Relaxed structures: LiCu2TaSe4

In LiCu2TaSe4, a fraction x of the Se atoms was replaced by S. Every composition used one cell of 8 atoms with 4 of these sites, and the atoms and the lattice relaxed.

LiCu2TaSe4 (P-42m), relaxed in PBEsol (VASP):
{"group": "P-42m", "cell": {"a": 5.598, "c": 6.187}, "sites": [["Cu", "2f", 0, 0.5, 0.5], ["Li", "1a", 0, 0, 0], ["Se", "4n", 0.2503, 0.2503, 0.2726], ["Ta", "1c", 0, 0, 0.5]]}

LiCu2TaSe4 (P-42m), relaxed in HSE06 (VASP):
{"group": "P-42m", "cell": {"a": 5.73, "c": 6.289}, "sites": [["Cu", "2f", 0, 0.5, 0.5], ["Li", "1a", 0, 0, 0], ["Se", "4n", 0.2421, 0.2421, 0.2757], ["Ta", "1c", 0, 0, 0.5]]}

LiCu2TaSe4 (P-42m), relaxed in WC (SIESTA):
{"group": "P-42m", "cell": {"a": 5.622, "c": 6.26}, "sites": [["Cu", "2f", 0, 0.5, 0.5], ["Li", "1a", 0, 0, 0], ["Se", "4n", 0.2493, 0.2493, 0.2711], ["Ta", "1c", 0, 0, 0.5]]}

LiCu2TaSe3S (Cm), relaxed in HSE06 (VASP):
{"group": "Cm", "cell": {"a": 8.113, "b": 7.968, "c": 6.246, "beta": 91.92}, "sites": [["Cu", "4b", 0.251, 0.2462, 0.4952], ["Li", "2a", 0.0056, 0, 0.0029], ["S", "2a", 0.2257, 0, 0.2918], ["Se", "2a", 0.2561, 0.5, 0.2667], ["Se", "4b", 0.0054, 0.247, 0.7241], ["Ta", "2a", 0.4997, 0.5, 0.5]]}

LiCu2TaSe3S (Cm), relaxed in WC (SIESTA):
{"group": "Cm", "cell": {"a": 7.982, "b": 7.813, "c": 6.215, "beta": 92.22}, "sites": [["Cu", "4b", 0.2515, 0.2452, 0.4946], ["Li", "2a", 0.0045, 0, 0.0033], ["S", "2a", 0.2304, 0, 0.2899], ["Se", "2a", 0.2485, 0.5, 0.2613], ["Se", "4b", 0.0072, 0.2548, 0.7281], ["Ta", "2a", 0.4992, 0.5, 0.5001]]}

LiCu2TaSe2S2 (P2), relaxed in r2SCAN (GPAW):
{"group": "P2", "cell": {"a": 5.588, "b": 5.585, "c": 6.173, "beta": 92.41}, "sites": [["Cu", "1b", 0, 0.5052, 0.5], ["Cu", "1d", 0.5, 0.991, 0.5], ["Li", "1a", 0, 0.9847, 0], ["S", "2e", 0.2308, 0.7607, 0.2912], ["Se", "2e", 0.2575, 0.248, 0.7347], ["Ta", "1b", 0, 0.0017, 0.5]]}

LiCu2TaSe2S2 (P2), relaxed in HSE06 (VASP):
{"group": "P2", "cell": {"a": 5.644, "b": 5.642, "c": 6.192, "beta": 92.51}, "sites": [["Cu", "1b", 0, 0.5054, 0.5], ["Cu", "1d", 0.5, 0.9909, 0.5], ["Li", "1a", 0, 0.9859, 0], ["S", "2e", 0.2263, 0.7649, 0.2916], ["Se", "2e", 0.2534, 0.2435, 0.7337], ["Ta", "1b", 0, 0.001, 0.5]]}

LiCu2TaSe2S2 (P2), relaxed in WC (SIESTA):
{"group": "P2", "cell": {"a": 5.543, "b": 5.548, "c": 6.166, "beta": 92.69}, "sites": [["Cu", "1b", 0, 0.5065, 0.5], ["Cu", "1d", 0.5, 0.9875, 0.5], ["Li", "1a", 0, 0.9878, 0], ["S", "2e", 0.2309, 0.7582, 0.2903], ["Se", "2e", 0.2626, 0.25, 0.7379], ["Ta", "1b", 0, 0.0019, 0.5]]}

LiCu2TaSeS3 (Cm), relaxed in WC (SIESTA):
{"group": "Cm", "cell": {"a": 7.708, "b": 7.881, "c": 6.121, "beta": 91.89}, "sites": [["Cu", "4b", 0.2517, 0.2452, 0.5055], ["Li", "2a", 0.0066, 0, 0.9973], ["S", "2a", 0.2418, 0, 0.2915], ["S", "4b", 0.0055, 0.2374, 0.7185], ["Se", "2a", 0.2381, 0.5, 0.2634], ["Ta", "2a", 0.499, 0.5, 0.4998]]}

LiCu2TaS4 (P-42m), relaxed in PBEsol (VASP):
{"group": "P-42m", "cell": {"a": 5.445, "c": 5.997}, "sites": [["Cu", "2f", 0, 0.5, 0.5], ["Li", "1a", 0, 0, 0], ["S", "4n", 0.2444, 0.2444, 0.2813], ["Ta", "1c", 0, 0, 0.5]]}

LiCu2TaS4 (P-42m), relaxed in r2SCAN (GPAW):
{"group": "P-42m", "cell": {"a": 5.51, "c": 6.066}, "sites": [["Cu", "2f", 0, 0.5, 0.5], ["Li", "1a", 0, 0, 0], ["S", "4n", 0.2409, 0.2409, 0.2822], ["Ta", "1c", 0, 0, 0.5]]}

LiCu2TaS4 (P-42m), relaxed in HSE06 (VASP):
{"group": "P-42m", "cell": {"a": 5.563, "c": 6.086}, "sites": [["Cu", "2f", 0, 0.5, 0.5], ["Li", "1a", 0, 0, 0], ["S", "4n", 0.2365, 0.2365, 0.2827], ["Ta", "1c", 0, 0, 0.5]]}

LiCu2TaS4 (P-42m), relaxed in WC (SIESTA):
{"group": "P-42m", "cell": {"a": 5.479, "c": 6.077}, "sites": [["Cu", "2f", 0, 0.5, 0.5], ["Li", "1a", 0, 0, 0], ["S", "4n", 0.2427, 0.2427, 0.2825], ["Ta", "1c", 0, 0, 0.5]]}
